Relaxed structures from a DFT study of an interstitial O2 molecule in amorphous Ga-Zn oxide (Ga:Zn = 1:2)

They can include metastable forms and reference structures, such as a clean host or a free molecule. Learned potentials proposed many of the starting structures, and made any amorphous part.

A periodic cell (Ga24O86Zn48, net moment 2 μB), relaxed in r2SCAN:
158
Lattice="12.6149 0 0 0 12.6149 0 0 0 12.6149" pbc="T T T"
O 11.235 10.394 0.099
Zn 6.34 1.242 0.22
Ga 1.182 7.016 0.237
Zn 4.07 5.798 0.263
O 4.649 12.57 0.649
O 1.528 0.225 0.845
O 12.211 10.443 0.809
O 11.131 0.704 0.921
Zn 6.629 4.07 0.906
O 8.271 0.723 1.02
Zn 11.942 2.496 1.013
O 8.61 4.478 1.032
Zn 10.502 6.755 1.046
O 0.954 3.573 1.054
O 4.276 9.272 1.087
O 12.312 7.43 1.193
O 9.116 8.079 1.15
O 5.556 5.517 1.363
O 2.51 6.546 1.41
Ga 8.136 11.49 1.527
Ga 3.133 0.278 1.655
Zn 5.014 10.829 1.723
Zn 12.58 0.013 1.911
O 6.349 2.36 2.12
Zn 3.309 8.259 2.303
O 3.278 1.949 2.511
O 6.601 11.34 2.541
Ga 1.661 2.878 2.605
O 9.382 10.687 2.599
Zn 8.743 5.115 2.826
Ga 0.049 8.22 2.796
Ga 9.418 8.804 2.79
O 0.094 1.937 2.854
Zn 8.102 1.913 2.913
O 1.63 9.072 2.926
O 3.142 11.607 2.977
O 10.252 6.289 3.075
Zn 5.234 5.646 3.205
Ga 4.964 2.276 3.318
Zn 2.152 5.996 3.292
O 11.173 8.989 3.458
O 3.823 6.946 3.701
O 12.548 11.86 3.679
O 1.796 4.215 3.85
Zn 10.868 10.925 3.804
O 7.141 5.756 3.868
Zn 1.539 10.722 3.856
O 8.895 3.488 4.027
O 4.768 3.928 4.099
O 0.437 6.828 4.066
O 8.52 0.603 4.202
Zn 6.956 12.126 4.241
O 8.477 8.533 4.396
O 5.292 0.781 4.471
Zn 12.355 0.997 4.506
Ga 11.339 6.153 4.528
Zn 3.897 11.999 4.699
Ga 7.257 7.278 4.882
O 11.598 4.343 4.998
Ga 10.18 3.165 5.336
Ga 0.769 3.909 5.33
Zn 3.803 8.069 5.264
O 3.859 10.071 5.352
Zn 7.688 4.464 5.455
O 0.886 2.098 5.621
O 10.909 1.511 5.726
Zn 0.677 7.98 5.722
O 5.767 8.002 5.682
O 10.382 11.013 5.741
Zn 9.405 0.177 5.833
O 0.733 9.936 5.756
O 7.248 11.055 5.847
Ga 4.77 3.892 5.936
Zn 8.775 9.813 5.899
O 11.217 7.119 6.104
Zn 5.672 9.944 6.072
O 6.461 3.13 6.215
O 2.692 12.425 6.165
Zn 5.363 1.279 6.367
O 3.773 2.467 6.444
O 7.659 6.257 6.456
O 2.381 7.456 6.462
Ga 2.27 1.485 6.694
O 4.465 5.48 6.747
Zn 2.427 10.57 6.73
O 9.237 3.753 6.834
O 1.317 4.776 6.814
Ga 11.914 10.608 6.779
Zn 9.314 7.015 7.107
Ga 2.731 5.877 7.291
Zn 5.877 6.719 7.319
Zn 7.872 2.43 7.423
Zn 12.08 1.42 7.451
O 8.52 0.544 7.553
O 8.73 8.831 7.633
O 0.03 12.115 7.635
O 5.651 0.358 7.941
Zn 7.107 11.673 7.856
Zn 11.745 7.337 8.002
O 11.439 9.335 8.031
O 5.799 10.156 7.991
O 1.343 2.012 8.224
O 2.747 9.734 8.391
Zn 1.094 3.985 8.638
Zn 10.134 4.195 8.629
O 10.687 2.024 8.716
O 10.159 6.24 8.652
O 5.381 7.76 8.854
Ga 4.451 9.409 8.94
Zn 7.158 8.9 8.972
Ga 9.773 9.812 9
O 10.404 11.589 8.992
Ga 9.551 0.628 9.121
O 2.644 5.303 9.076
O 7.219 2.402 9.207
O 8.026 10.64 9.407
Ga 5.715 1.358 9.47
O 11.976 4.196 9.456
O 0.27 7.175 9.512
Ga 12.161 11.837 9.455
O 4.259 2.436 9.582
Zn 2.556 1.663 9.755
O 5.942 5.061 9.913
Zn 2.243 10.674 10.009
Zn 4.172 4.309 10.104
Zn 2.193 6.796 10.312
Zn 9.314 6.828 10.307
Zn 11.85 2.461 10.389
Ga 7.136 3.781 10.398
O 8.856 4.475 10.37
Zn 12.304 8.802 10.401
O 0.397 10.541 10.368
O 10.222 8.778 10.529
Zn 12.001 5.758 10.571
Zn 5.868 6.865 10.6
O 2.659 12.516 10.586
O 12.105 0.558 10.677
O 7.627 7.77 10.669
O 4.16 10.107 10.673
O 6.039 0.242 10.941
O 8.993 0.588 10.871
O 1.241 2.564 10.993
Zn 7.66 11.711 10.974
O 4.065 7.008 11.321
Zn 4.37 11.965 11.379
O 1.653 8.305 11.627
Zn 1.103 0.522 11.666
O 1.025 5.583 11.67
O 10.509 5.963 11.865
O 6.771 2.952 11.989
O 3.561 4.165 11.965
Zn 3.603 8.782 12.004
Zn 8.637 8.902 12.035
O 10.598 2.83 12.139
Ga 1.792 3.921 12.077
Ga 9.546 4.367 12.088
Ga 9.733 1.084 12.453
O 7.96 10.639 12.527

A periodic cell (Ga24O86Zn48, net moment 2 μB), relaxed in HSE06:
158
Lattice="12.6149 0 0 0 12.6149 0 0 0 12.6149" pbc="T T T"
O 11.208 10.423 0.092
Zn 6.345 1.249 0.219
Ga 1.182 7.014 0.235
Zn 4.065 5.793 0.26
O 12.207 10.423 0.739
O 4.637 12.557 0.655
O 1.532 0.23 0.844
O 11.121 0.72 0.929
Zn 6.638 4.069 0.916
O 8.271 0.718 1.014
Zn 11.924 2.516 1.028
O 0.959 3.562 1.044
O 8.616 4.488 1.036
Zn 10.498 6.756 1.05
O 4.282 9.264 1.089
O 12.311 7.426 1.185
O 9.103 8.07 1.167
O 5.548 5.508 1.361
O 2.505 6.549 1.407
Ga 8.133 11.495 1.532
Ga 3.129 0.272 1.662
Zn 5.039 10.822 1.692
Zn 12.582 0.039 1.903
O 6.35 2.356 2.133
Zn 3.294 8.265 2.298
O 3.279 1.946 2.508
O 6.605 11.336 2.546
Ga 1.665 2.878 2.593
O 9.375 10.685 2.596
Zn 8.75 5.114 2.837
Ga 0.038 8.211 2.786
Ga 9.406 8.812 2.793
Zn 8.102 1.917 2.93
O 0.094 1.955 2.851
O 1.609 9.072 2.913
O 3.11 11.621 2.99
O 10.271 6.268 3.08
Zn 5.236 5.646 3.202
Ga 4.96 2.272 3.321
Zn 2.152 6.001 3.289
O 11.165 8.984 3.441
O 3.822 6.952 3.694
O 12.528 11.871 3.663
O 1.79 4.217 3.833
Zn 1.511 10.724 3.835
Zn 10.864 10.915 3.805
O 7.142 5.759 3.873
O 8.905 3.492 4.044
O 4.769 3.921 4.102
O 0.435 6.832 4.057
O 8.518 0.601 4.208
Zn 6.955 12.126 4.246
O 8.476 8.527 4.398
O 5.284 0.78 4.476
Zn 12.351 1.008 4.495
Ga 11.35 6.149 4.532
Zn 3.885 11.998 4.698
Ga 7.258 7.274 4.885
O 11.606 4.343 5.008
Ga 0.777 3.902 5.316
Zn 3.808 8.066 5.262
Ga 10.187 3.174 5.351
O 3.873 10.07 5.354
Zn 7.692 4.462 5.463
O 0.903 2.095 5.599
O 10.915 1.521 5.726
Zn 0.678 7.983 5.714
O 5.772 7.993 5.684
O 10.387 11.012 5.742
Zn 9.414 0.181 5.835
O 0.731 9.941 5.756
O 7.247 11.048 5.848
Ga 4.772 3.892 5.933
Zn 8.777 9.813 5.901
O 11.235 7.111 6.107
Zn 5.678 9.93 6.088
O 6.458 3.135 6.221
O 2.714 12.433 6.188
Zn 5.345 1.288 6.373
O 3.769 2.478 6.449
O 7.665 6.258 6.452
O 2.378 7.446 6.455
Ga 2.271 1.491 6.684
O 4.461 5.474 6.745
Zn 2.438 10.567 6.722
O 9.242 3.748 6.845
O 1.328 4.765 6.796
Ga 11.915 10.607 6.78
Zn 9.312 7.018 7.113
Ga 2.728 5.871 7.282
Zn 5.873 6.713 7.314
Zn 7.869 2.429 7.433
Zn 12.079 1.409 7.456
O 8.533 0.548 7.557
O 8.736 8.835 7.638
O 0.021 12.108 7.641
O 5.669 0.371 7.943
Zn 7.111 11.676 7.851
Zn 11.729 7.34 8.019
O 11.437 9.337 8.026
O 5.803 10.162 8.002
O 1.343 2.015 8.209
O 2.769 9.735 8.384
Zn 1.087 3.989 8.621
Zn 10.124 4.202 8.647
O 10.693 2.01 8.724
O 10.148 6.246 8.659
O 5.403 7.771 8.85
Ga 4.462 9.41 8.945
Zn 7.167 8.912 8.981
Ga 9.776 9.815 9.003
O 10.409 11.585 8.998
Ga 9.559 0.62 9.124
O 2.637 5.306 9.064
O 7.213 2.406 9.213
O 8.035 10.65 9.407
Ga 5.718 1.358 9.474
O 11.974 4.191 9.453
O 0.263 7.171 9.522
Ga 12.161 11.832 9.46
O 4.261 2.428 9.581
Zn 2.554 1.662 9.742
O 5.943 5.053 9.918
Zn 2.253 10.676 9.995
Zn 4.172 4.302 10.101
Zn 2.191 6.788 10.317
Zn 9.334 6.861 10.321
Zn 11.853 2.451 10.387
Ga 7.135 3.779 10.403
O 8.852 4.46 10.378
Zn 12.305 8.805 10.395
O 0.408 10.536 10.351
O 10.228 8.783 10.523
Zn 12.005 5.746 10.575
Zn 5.871 6.859 10.589
O 2.665 12.516 10.574
O 12.116 0.549 10.679
O 7.628 7.775 10.682
O 4.162 10.105 10.673
O 6.039 0.246 10.945
O 9.007 0.582 10.873
O 1.245 2.562 10.985
Zn 7.668 11.714 10.979
O 4.07 7.004 11.317
Zn 4.369 11.968 11.375
O 1.66 8.297 11.634
Zn 1.12 0.522 11.66
O 1.024 5.578 11.677
O 10.504 5.96 11.865
O 6.763 2.961 11.992
O 3.55 4.167 11.957
Zn 3.611 8.775 12.003
O 10.589 2.836 12.148
Ga 1.789 3.916 12.07
Ga 9.541 4.37 12.09
Zn 8.581 8.893 12.067
Ga 9.733 1.09 12.454
O 7.931 10.641 12.539

A periodic cell (Ga24O86Zn48, charge -1, net moment 1 μB), relaxed in r2SCAN:
158
Lattice="12.6149 0 0 0 12.6149 0 0 0 12.6149" pbc="T T T"
O 11.674 9.809 0.085
Zn 6.324 1.252 0.225
Zn 4.076 5.804 0.249
Ga 1.177 6.927 0.26
O 4.565 12.603 0.649
O 1.415 0.275 0.862
O 11.099 0.575 0.939
Zn 6.634 4.075 0.909
O 8.255 0.721 1.017
O 1.005 3.48 0.968
O 8.618 4.443 1.049
Zn 11.987 2.32 1.079
Zn 10.493 6.746 1.064
O 4.191 9.327 1.092
O 9.128 8.085 1.156
O 12.421 10.033 1.165
O 12.352 7.181 1.321
O 5.564 5.53 1.355
O 2.545 6.555 1.418
Ga 8.124 11.483 1.534
Zn 12.43 12.003 1.54
Ga 3.034 0.308 1.653
Zn 4.957 10.88 1.724
O 6.323 2.352 2.107
Zn 3.3 8.283 2.332
O 3.225 1.952 2.545
O 6.566 11.357 2.527
Ga 1.624 2.942 2.602
O 9.344 10.655 2.613
Ga 0.027 8.343 2.69
Zn 8.749 5.114 2.838
Ga 9.424 8.762 2.824
Zn 8.09 1.914 2.9
O 12.573 2.244 2.931
O 3.104 11.617 2.957
O 10.174 6.369 3.129
Zn 5.231 5.651 3.199
O 1.657 9.012 3.188
Ga 4.936 2.266 3.307
Zn 2.106 6.069 3.305
O 11.166 8.985 3.521
O 12.507 11.894 3.542
O 3.839 6.959 3.704
O 1.836 4.274 3.846
Zn 10.84 10.946 3.791
O 7.133 5.756 3.884
Zn 1.494 10.813 3.852
O 8.881 3.484 4.029
O 4.787 3.923 4.086
O 0.394 6.877 4.085
O 8.51 0.595 4.178
Zn 6.961 12.103 4.24
Zn 12.314 1.023 4.344
O 8.455 8.545 4.421
O 5.295 0.778 4.463
Ga 11.301 6.251 4.573
Zn 3.922 11.988 4.663
Ga 7.278 7.26 4.922
O 11.576 4.408 5.003
Ga 10.198 3.192 5.318
Ga 0.736 3.929 5.271
Zn 3.889 8.089 5.258
O 3.924 10.098 5.356
O 0.868 2.105 5.536
Zn 7.687 4.45 5.457
Zn 0.949 8.152 5.454
O 10.911 1.521 5.681
O 5.805 8.007 5.729
O 10.382 11.04 5.729
Zn 9.402 0.2 5.816
O 0.767 10.047 5.75
Ga 4.776 3.891 5.92
Zn 8.808 9.796 5.934
O 7.282 11.065 5.864
Zn 5.72 9.949 6.108
O 2.699 12.453 6.111
O 6.458 3.116 6.219
O 11.032 7.077 6.178
Zn 5.355 1.274 6.366
O 3.774 2.468 6.419
O 2.453 7.492 6.445
O 7.634 6.218 6.493
Ga 2.245 1.515 6.608
O 4.469 5.47 6.744
Zn 2.475 10.624 6.724
O 9.248 3.752 6.833
O 1.33 4.768 6.77
Ga 11.915 10.644 6.769
Ga 2.724 5.885 7.248
Zn 9.293 6.969 7.155
Zn 12.067 1.425 7.396
Zn 7.883 2.44 7.427
Zn 5.878 6.695 7.359
O 8.531 0.556 7.551
O 0.022 12.14 7.642
O 8.709 8.816 7.665
O 5.657 0.36 7.945
Zn 7.127 11.684 7.87
Zn 11.745 7.426 8.003
O 11.394 9.379 7.982
O 5.816 10.167 8.025
O 1.336 2.028 8.155
O 2.777 9.76 8.363
Zn 1.083 3.995 8.598
Zn 10.139 4.212 8.633
O 10.7 2.028 8.706
O 10.164 6.246 8.731
O 5.374 7.764 8.869
O 2.629 5.338 9.045
Zn 7.171 8.904 9.007
Ga 4.46 9.411 8.952
Ga 9.787 9.818 9.006
O 10.404 11.604 9.019
Ga 9.56 0.641 9.122
O 7.214 2.416 9.206
O 8.035 10.659 9.416
Ga 5.715 1.37 9.47
O 4.268 2.463 9.537
O 11.984 4.201 9.453
Ga 12.162 11.843 9.466
O 0.223 7.269 9.566
Zn 2.57 1.666 9.654
O 5.961 5.085 9.903
Zn 2.248 10.71 9.962
Zn 4.176 4.342 10.055
Zn 2.129 6.817 10.291
O 0.422 10.527 10.308
Zn 11.855 2.464 10.383
Ga 7.139 3.789 10.408
O 8.875 4.423 10.406
Zn 9.294 6.837 10.353
Zn 11.971 5.793 10.533
O 2.669 12.547 10.549
Zn 5.855 6.885 10.622
O 10.199 8.801 10.553
O 12.113 0.564 10.692
O 7.613 7.783 10.701
Zn 12.303 8.825 10.742
O 4.132 10.114 10.682
O 8.975 0.615 10.865
O 1.279 2.571 10.9
O 6.025 0.255 10.952
Zn 7.658 11.727 10.977
O 4.033 7.033 11.314
Zn 4.354 11.974 11.383
Zn 1.145 0.593 11.643
O 1.024 5.558 11.634
O 1.593 8.285 11.702
O 3.584 4.188 11.918
O 10.508 5.945 11.886
O 6.723 2.963 11.985
Ga 1.819 3.902 12.018
Zn 3.545 8.791 12.011
Zn 8.729 8.954 12.042
Ga 9.588 4.322 12.118
O 10.634 2.777 12.185
Ga 9.742 1.046 12.454
O 7.946 10.651 12.528

A periodic cell (Ga24O86Zn48, charge -1, net moment 1 μB), relaxed in HSE06:
158
Lattice="12.6149 0 0 0 12.6149 0 0 0 12.6149" pbc="T T T"
O 11.699 9.851 0.101
Zn 6.331 1.259 0.222
Zn 4.069 5.802 0.247
Ga 1.176 6.935 0.252
O 4.557 12.589 0.653
O 1.425 0.277 0.859
O 11.096 0.591 0.937
Zn 6.639 4.072 0.916
O 8.258 0.718 1.013
O 1.009 3.475 0.965
Zn 11.971 2.342 1.086
O 8.619 4.45 1.05
Zn 10.492 6.743 1.073
O 4.19 9.322 1.099
O 9.122 8.08 1.168
O 12.412 10.056 1.177
O 12.35 7.207 1.301
O 5.554 5.521 1.352
O 2.533 6.564 1.414
Ga 8.123 11.487 1.535
Zn 12.433 12.034 1.546
Ga 3.034 0.303 1.657
Zn 4.973 10.874 1.706
O 6.325 2.347 2.119
Zn 3.284 8.286 2.332
O 3.228 1.948 2.541
O 6.572 11.349 2.53
Ga 1.628 2.938 2.593
O 9.34 10.662 2.613
Ga 0.012 8.338 2.688
Zn 8.751 5.108 2.847
Ga 9.409 8.779 2.82
Zn 8.089 1.916 2.917
O 12.579 2.251 2.928
O 3.082 11.626 2.967
O 10.196 6.335 3.123
Zn 5.232 5.648 3.195
O 1.637 9.007 3.202
Ga 4.935 2.26 3.31
Zn 2.102 6.067 3.297
O 11.151 8.976 3.51
O 12.492 11.901 3.543
O 3.835 6.96 3.696
O 1.83 4.271 3.831
Zn 1.476 10.816 3.844
Zn 10.84 10.932 3.798
O 7.132 5.758 3.886
O 8.887 3.486 4.046
O 4.788 3.916 4.087
O 0.386 6.877 4.076
O 8.507 0.595 4.188
Zn 6.963 12.1 4.242
Zn 12.309 1.034 4.339
O 8.452 8.538 4.417
O 5.289 0.777 4.466
Ga 11.305 6.242 4.574
Zn 3.91 11.989 4.663
Ga 7.279 7.255 4.92
O 11.583 4.402 5.01
Ga 10.203 3.198 5.334
Ga 0.741 3.921 5.258
Zn 3.901 8.083 5.253
Zn 0.98 8.166 5.416
O 3.934 10.097 5.354
O 0.881 2.102 5.524
Zn 7.689 4.447 5.466
O 10.915 1.53 5.683
O 5.811 8.001 5.727
O 10.386 11.036 5.733
Zn 9.411 0.201 5.82
O 0.768 10.053 5.755
Ga 4.776 3.891 5.917
Zn 8.807 9.792 5.933
O 7.28 11.056 5.863
Zn 5.721 9.938 6.122
O 2.724 12.461 6.137
O 6.454 3.121 6.224
O 11.019 7.054 6.177
Zn 5.336 1.283 6.37
O 3.768 2.48 6.421
O 2.456 7.485 6.43
O 7.633 6.218 6.487
Ga 2.246 1.52 6.604
O 4.464 5.466 6.741
Zn 2.487 10.62 6.718
O 9.249 3.747 6.843
O 1.337 4.763 6.753
Ga 11.915 10.639 6.775
Ga 2.721 5.882 7.236
Zn 9.287 6.968 7.159
Zn 12.066 1.415 7.402
Zn 7.877 2.437 7.436
Zn 5.871 6.691 7.353
O 8.541 0.56 7.555
O 0.011 12.134 7.646
O 8.713 8.818 7.67
O 5.673 0.373 7.945
Zn 7.129 11.687 7.862
Zn 11.728 7.421 8.005
O 11.388 9.375 7.979
O 5.816 10.173 8.034
O 1.337 2.031 8.145
O 2.798 9.759 8.359
Zn 1.076 4.001 8.579
Zn 10.128 4.218 8.65
O 10.706 2.013 8.713
O 10.15 6.25 8.738
O 5.395 7.775 8.865
O 2.624 5.343 9.03
Zn 7.178 8.916 9.014
Ga 4.47 9.412 8.959
Ga 9.786 9.819 9.009
O 10.408 11.598 9.024
Ga 9.567 0.631 9.124
O 7.206 2.421 9.212
O 11.982 4.195 9.446
O 8.041 10.67 9.412
Ga 5.716 1.37 9.473
O 4.268 2.456 9.54
Ga 12.161 11.84 9.469
O 0.214 7.253 9.565
Zn 2.567 1.668 9.651
O 5.961 5.079 9.912
Zn 2.258 10.711 9.95
Zn 4.176 4.335 10.056
Zn 2.127 6.809 10.292
O 0.432 10.524 10.286
Zn 11.859 2.455 10.379
Ga 7.136 3.787 10.412
O 8.871 4.407 10.414
Zn 9.313 6.869 10.364
Zn 11.972 5.778 10.537
O 2.675 12.546 10.54
Zn 5.863 6.881 10.614
O 10.198 8.81 10.554
O 12.126 0.557 10.69
O 7.617 7.79 10.71
Zn 12.308 8.826 10.701
O 4.135 10.112 10.683
O 8.989 0.61 10.866
O 1.279 2.569 10.9
O 6.025 0.257 10.953
Zn 7.666 11.73 10.98
O 4.044 7.031 11.314
Zn 4.354 11.977 11.379
Zn 1.158 0.587 11.639
O 1.02 5.556 11.641
O 1.604 8.277 11.691
O 3.568 4.193 11.913
O 10.501 5.942 11.887
O 6.711 2.97 11.986
Ga 1.81 3.9 12.015
Zn 3.558 8.785 12.011
Ga 9.581 4.327 12.119
Zn 8.697 8.95 12.059
O 10.623 2.784 12.192
Ga 9.741 1.052 12.455
O 7.935 10.655 12.535

A periodic cell (Ga24O86Zn48, charge -2), relaxed in r2SCAN:
158
Lattice="12.6149 0 0 0 12.6149 0 0 0 12.6149" pbc="T T T"
Zn 6.311 1.24 0.241
Zn 4.092 5.754 0.262
Ga 1.18 6.878 0.285
O 4.57 12.58 0.651
O 1.396 0.259 0.862
O 11.104 0.537 0.903
Zn 6.639 4.055 0.918
O 1.017 3.443 0.958
O 8.278 0.784 1.063
Zn 11.997 2.282 1.071
O 8.618 4.446 1.059
Zn 10.512 6.718 1.089
O 4.2 9.305 1.113
O 12.429 9.979 1.102
O 9.211 8.113 1.213
O 5.555 5.486 1.396
O 2.559 6.507 1.427
O 12.383 7.104 1.404
Zn 12.401 11.897 1.44
Ga 3.022 0.287 1.633
Ga 8.194 11.544 1.615
Zn 4.955 10.863 1.752
O 6.304 2.329 2.107
Zn 3.278 8.256 2.332
Ga 12.588 8.594 2.442
O 6.586 11.363 2.514
O 3.213 1.917 2.553
Ga 1.617 2.931 2.606
O 9.368 10.623 2.677
Zn 8.093 1.928 2.899
O 12.551 2.262 2.925
Zn 8.742 5.113 2.86
Ga 9.465 8.699 2.914
O 3.126 11.584 2.928
Zn 5.205 5.647 3.234
O 10.133 6.402 3.181
O 1.612 8.991 3.187
Ga 4.923 2.247 3.307
Zn 2.05 6.074 3.306
O 12.515 11.904 3.483
O 11.215 8.944 3.59
O 3.817 6.959 3.717
O 1.867 4.248 3.845
Zn 1.498 10.829 3.83
Zn 10.884 10.929 3.806
O 7.123 5.744 3.926
O 8.86 3.478 4.039
O 4.792 3.896 4.09
O 8.492 0.567 4.152
O 0.444 6.742 4.224
Zn 12.311 1.028 4.323
Zn 6.936 12.091 4.254
O 5.298 0.769 4.476
O 8.448 8.539 4.469
Ga 11.311 6.305 4.604
Zn 3.929 11.987 4.64
O 11.549 4.429 5.011
Ga 7.279 7.246 4.964
Ga 10.192 3.213 5.324
Ga 0.724 4.008 5.262
Zn 3.877 8.071 5.286
Zn 0.979 8.181 5.34
O 3.942 10.114 5.354
O 0.813 2.163 5.54
Zn 7.663 4.451 5.495
O 10.886 1.527 5.652
O 5.793 8 5.719
O 0.759 10.068 5.702
O 10.388 11.059 5.726
Zn 9.393 0.211 5.795
Ga 4.744 3.87 5.922
Zn 8.823 9.816 5.935
O 7.254 11.055 5.883
O 2.603 12.482 5.979
Zn 5.711 9.92 6.135
O 6.436 3.097 6.24
O 10.974 7.07 6.23
Zn 5.36 1.26 6.393
O 3.771 2.429 6.426
O 2.435 7.551 6.474
Ga 2.204 1.533 6.564
O 7.601 6.229 6.557
O 4.437 5.464 6.685
Zn 2.443 10.672 6.659
O 9.227 3.769 6.841
O 1.356 4.795 6.773
Ga 11.931 10.658 6.752
Zn 9.27 6.969 7.234
Ga 2.74 5.947 7.287
Zn 12.05 1.451 7.364
Zn 7.883 2.442 7.436
Zn 5.828 6.702 7.374
O 8.523 0.558 7.528
O 0.02 12.17 7.608
O 8.762 8.867 7.652
O 5.613 0.259 7.943
Zn 7.124 11.65 7.866
Zn 11.757 7.467 8.023
O 11.428 9.418 7.988
O 1.329 2.025 8.138
O 5.853 9.966 8.078
O 2.772 9.925 8.317
Zn 1.062 4.006 8.574
O 10.693 2.04 8.685
Zn 10.108 4.248 8.669
O 4.746 7.52 8.716
O 10.176 6.284 8.815
Ga 4.368 9.307 8.909
Zn 7.233 8.95 9.016
Ga 9.814 9.857 8.989
O 10.418 11.638 9.02
Ga 9.547 0.661 9.11
O 2.602 5.292 9.056
O 7.201 2.33 9.206
O 8.05 10.73 9.39
Ga 12.183 11.87 9.437
Ga 5.707 1.282 9.473
O 4.269 2.382 9.523
O 11.971 4.218 9.453
Zn 2.546 1.649 9.631
O 0.244 7.32 9.599
O 5.907 4.961 9.8
Zn 2.282 10.785 9.945
Zn 4.131 4.258 10.031
Zn 2.147 6.785 10.309
O 7.421 7.571 10.269
O 0.466 10.579 10.279
Zn 11.847 2.48 10.368
Ga 7.113 3.732 10.387
O 8.863 4.317 10.4
Zn 5.678 6.8 10.388
Zn 9.242 6.99 10.401
Zn 11.922 5.845 10.501
O 10.151 8.84 10.539
O 2.709 12.575 10.599
O 12.123 0.585 10.673
O 4.121 10.062 10.659
O 8.978 0.657 10.859
O 1.272 2.569 10.88
Zn 12.446 8.877 10.859
O 6.049 0.192 10.97
Zn 7.72 11.712 11.006
O 4.006 6.978 11.348
Zn 4.378 11.911 11.394
Zn 1.143 0.602 11.644
O 0.98 5.541 11.637
O 1.633 8.255 11.763
O 3.572 4.154 11.908
O 10.452 5.974 11.878
O 6.693 2.947 11.988
Ga 1.801 3.897 12.004
Zn 3.576 8.76 12.022
Ga 9.573 4.329 12.108
O 10.64 2.79 12.206
Zn 9.583 9.394 12.373
Ga 9.737 1.064 12.454
O 11.58 9.558 12.58
O 8.263 10.778 12.57

A periodic cell (Ga24O86Zn48, charge -2), relaxed in HSE06:
158
Lattice="12.6149 0 0 0 12.6149 0 0 0 12.6149" pbc="T T T"
Zn 6.311 1.248 0.239
Zn 4.084 5.751 0.258
Ga 1.181 6.876 0.286
O 4.561 12.569 0.653
O 1.409 0.246 0.851
O 11.101 0.55 0.898
Zn 6.643 4.055 0.924
O 1.022 3.428 0.951
O 8.279 0.781 1.06
Zn 11.979 2.3 1.078
O 8.618 4.448 1.063
Zn 10.506 6.702 1.114
O 4.212 9.294 1.116
O 12.382 9.99 1.099
O 9.217 8.117 1.223
O 5.548 5.481 1.389
O 2.552 6.504 1.428
O 12.379 7.12 1.385
Zn 12.404 11.916 1.438
Ga 3.022 0.283 1.636
Ga 8.187 11.547 1.61
Zn 4.96 10.86 1.744
O 6.304 2.325 2.116
Zn 3.265 8.254 2.324
Ga 12.572 8.599 2.427
O 3.213 1.912 2.548
O 6.589 11.356 2.513
Ga 1.619 2.928 2.597
O 9.362 10.641 2.679
Zn 8.092 1.926 2.91
O 12.555 2.269 2.921
Zn 8.741 5.102 2.872
Ga 9.45 8.734 2.906
O 3.118 11.59 2.934
Zn 5.204 5.645 3.226
O 10.156 6.357 3.176
O 1.594 8.995 3.162
Ga 4.92 2.241 3.308
Zn 2.045 6.076 3.309
O 12.508 11.906 3.48
O 11.201 8.944 3.574
O 3.813 6.961 3.711
O 1.857 4.245 3.832
Zn 1.487 10.821 3.818
Zn 10.886 10.921 3.813
O 7.119 5.746 3.926
O 8.863 3.477 4.059
O 4.79 3.889 4.088
O 8.489 0.57 4.162
O 0.437 6.75 4.214
Zn 12.306 1.035 4.314
Zn 6.94 12.09 4.252
O 5.293 0.768 4.478
O 8.45 8.531 4.462
Ga 11.317 6.292 4.604
Zn 3.917 11.989 4.643
O 11.556 4.42 5.021
Ga 7.281 7.244 4.957
Ga 10.195 3.216 5.339
Ga 0.728 3.991 5.251
Zn 3.88 8.069 5.279
Zn 0.969 8.175 5.345
O 3.949 10.112 5.351
O 0.828 2.152 5.526
Zn 7.668 4.451 5.504
O 10.892 1.533 5.654
O 5.797 7.994 5.711
O 0.757 10.067 5.704
O 10.393 11.057 5.73
Zn 9.401 0.214 5.798
Ga 4.745 3.869 5.915
Zn 8.821 9.814 5.934
O 7.251 11.048 5.879
O 2.629 12.485 6.012
Zn 5.713 9.908 6.146
O 6.434 3.105 6.244
O 10.984 7.055 6.229
Zn 5.345 1.27 6.395
O 3.766 2.44 6.424
O 7.609 6.234 6.544
O 2.433 7.538 6.462
Ga 2.208 1.537 6.562
O 4.43 5.456 6.681
Zn 2.451 10.661 6.652
O 1.357 4.784 6.757
Ga 11.931 10.656 6.755
O 9.231 3.764 6.853
Zn 9.275 6.977 7.227
Ga 2.732 5.934 7.27
Zn 12.052 1.439 7.368
Zn 7.879 2.443 7.444
Zn 5.821 6.696 7.354
O 8.533 0.564 7.532
O 0.015 12.161 7.613
O 8.764 8.871 7.655
O 5.628 0.277 7.944
Zn 7.124 11.656 7.857
Zn 11.74 7.468 8.049
O 11.423 9.416 7.981
O 1.33 2.03 8.128
O 5.857 9.977 8.085
O 2.792 9.917 8.312
Zn 1.054 4.013 8.562
O 10.702 2.025 8.691
Zn 10.102 4.26 8.683
O 4.79 7.537 8.719
O 10.162 6.292 8.818
Ga 4.381 9.311 8.914
O 2.595 5.3 9.041
Zn 7.241 8.967 9.031
Ga 9.816 9.858 8.989
O 10.424 11.632 9.02
Ga 9.555 0.651 9.11
O 7.195 2.34 9.212
O 8.059 10.746 9.383
Ga 12.182 11.864 9.44
Ga 5.709 1.288 9.475
O 4.27 2.381 9.521
O 11.967 4.217 9.453
Zn 2.546 1.653 9.625
O 0.233 7.314 9.623
O 5.909 4.962 9.816
Zn 2.292 10.785 9.928
Zn 4.132 4.258 10.03
Zn 2.141 6.778 10.316
O 7.423 7.596 10.296
O 0.478 10.575 10.259
Zn 11.849 2.469 10.364
Ga 7.111 3.733 10.393
O 8.857 4.312 10.41
Zn 5.69 6.802 10.391
Zn 9.242 7.008 10.407
Zn 11.921 5.833 10.519
O 10.148 8.852 10.537
O 2.714 12.575 10.581
O 12.134 0.575 10.672
O 4.122 10.062 10.659
O 8.991 0.652 10.858
O 1.272 2.567 10.877
Zn 12.462 8.886 10.873
O 6.048 0.198 10.97
Zn 7.724 11.717 11.005
O 4.006 6.975 11.343
Zn 4.377 11.917 11.389
Zn 1.158 0.598 11.635
O 0.982 5.536 11.647
O 1.639 8.252 11.776
O 3.56 4.154 11.902
O 10.445 5.969 11.89
O 6.683 2.953 11.989
Ga 1.797 3.891 12.001
Zn 3.589 8.754 12.022
Ga 9.565 4.332 12.112
O 10.627 2.795 12.213
Zn 9.581 9.397 12.378
Ga 9.735 1.069 12.454
O 11.582 9.585 12.586
O 8.257 10.78 12.573
